Relaxed point defects in V2SiO4 (Fd-3m)

Each is one defect in a periodic cell, named by the atoms that it adds and removes. Nearby atoms may have rearranged, and its site needn't be the most stable one. Unless it was free, the lattice is the bulk crystal's, which may come from another functional.

One V vacancy (O64Si16V31, net moment 1 μB), relaxed in r2SCAN+U:
111
Lattice="-8.2323 -8.2323 0 -8.2323 8.2323 0 8.2323 0 -8.255" pbc="T T T"
V 1.975 -6.227 -8.251
V -2.086 -2.03 -8.253
O 1.983 -4.069 -8.176
O 0.078 -2.157 -8.175
O -2.137 0.094 -8.174
O 6.003 0.052 -8.178
O -4.062 1.976 -8.177
O 4.172 1.984 -8.177
O 1.991 4.203 -8.174
O 0.042 6.011 -8.23
Si 1.025 -3.112 -7.22
Si -3.097 1.038 -7.223
Si 5.127 1.014 -7.231
Si 1.008 5.158 -7.245
O -2.147 -6.266 -6.273
V 0.004 -6.222 -6.273
O 1.982 -2.156 -6.27
O -6.268 -2.113 -6.282
V -6.245 -0.003 -6.254
O -4.06 0.096 -6.266
O -2.146 1.991 -6.268
O 0.069 4.211 -6.264
V -2.079 -4.151 -6.192
O 0.076 -4.045 -6.244
V -4.096 -2.028 -6.196
V 4.143 -2.021 -6.189
V 2.025 -0.025 -6.192
O 4.162 0.098 -6.24
V 0.022 2.09 -6.19
V -2.091 4.12 -6.207
O -4.203 -4.183 -6.109
O -1.975 -1.983 -6.104
O -0.098 -0.075 -6.104
O -6.088 2.119 -6.136
O 2.141 2.138 -6.116
O -4.207 4.043 -6.117
O -1.959 6.267 -6.135
O -8.267 -0.065 -6.029
Si -5.151 -5.14 -5.158
Si -9.239 -1.011 -5.159
Si -5.15 3.083 -5.165
Si -1.044 -1.02 -5.139
O -4.21 -6.085 -4.187
O -6.097 -4.182 -4.204
O -8.33 -2.001 -4.188
O -0.1 -1.975 -4.168
O -10.213 -0.077 -4.198
O -2.003 -0.073 -4.189
O -4.212 2.122 -4.21
O -6.09 4.04 -4.208
V -2.085 -6.148 -4.141
V -6.21 -2.029 -4.129
V 2.029 -2.022 -4.126
V -12.322 -0.012 -4.119
V -4.121 -0.034 -4.148
O -6.258 0.1 -4.088
O 2.001 0.098 -4.067
O -8.159 2.003 -4.066
O 0.077 1.981 -4.057
V -2.085 2.085 -4.114
V -8.199 4.121 -4.107
V 0.012 4.09 -4.136
O -2.148 4.21 -4.068
O -4.05 6.097 -4.051
O -2.122 -4.02 -4.045
O -4.04 -2.142 -4.047
Si -3.083 -3.083 -3.09
Si -7.213 1.044 -3.116
Si 1.011 1.006 -3.096
Si -3.092 5.151 -3.097
O 0.065 0.035 -2.226
O -8.158 0.098 -2.151
O -6.249 1.975 -2.151
O -6.267 -6.274 -2.12
V -6.211 -4.143 -2.066
O -4.043 -4.025 -2.138
O -10.37 -2.141 -2.139
O -2.119 -2.145 -2.119
V -8.207 -2.025 -2.063
V -10.322 -0.022 -2.065
V -4.081 2.079 -2.064
V -6.204 4.096 -2.059
O -4.049 4.203 -2.146
V -4.12 -6.141 -2.048
O -8.33 -4.162 -2.015
O -6.076 -1.982 -1.985
V 0.003 -1.987 -2.001
O -12.443 -0.069 -1.991
O -4.187 -0.076 -2.011
V -2.01 -0.004 -1.982
O -10.223 2.146 -1.987
O -1.966 2.147 -1.982
O -8.329 4.06 -1.989
O -6.119 6.268 -1.973
Si -9.246 -5.127 -1.024
Si -13.39 -1.008 -1.01
Si -5.12 -1.025 -1.035
Si -9.27 3.097 -1.032
O -8.284 -6.003 -0.077
O -10.216 -4.172 -0.078
O -12.436 -1.991 -0.081
O -4.163 -1.983 -0.079
O -6.075 -0.078 -0.08
O -8.327 2.137 -0.081
O -10.208 4.062 -0.078
V -2.005 -1.975 -0.004
O -14.244 -0.042 -0.025
V -8.203 -0.029 0
V -6.202 2.086 -0.002
V -12.325 4.092 0
V -4.093 4.093 0
